Relaxed surfaces of Ba3LaO4 (C2/m)

Miller indices refer to the conventional cell with roughly a = 12.9 Å, b = 3.8 Å, c = 6.7 Å, beta = 100.7°. A slab's termination, or an adsorbate's site, needn't be the most stable one. Unless it was free, the lattice is the bulk crystal's, which may come from another functional.

A (100) slab (6 Ba, 2 La and 8 O atoms), relaxed in r2SCAN with the first 6 atoms held:
16
Lattice="3.8024 0 0 0 6.6847 0 0 0 28.2223" pbc="T T F"
Ba 0 2.262 12.408
Ba 1.901 5.598 12.385
O 0 6.532 14.047
O 1.901 3.561 14.175
Ba 1.901 1.176 15.534
La 0 4.518 15.534
O 0 2.36 8.407
Ba 0 0.013 9.07
La 1.901 3.207 9.319
O 0 4.371 10.729
O 1.901 1.254 10.753
O 1.901 5.42 16.806
O 0 2.608 16.988
Ba 1.901 3.232 18.66
Ba 0 6.427 18.941
O 1.901 1.04 19.349
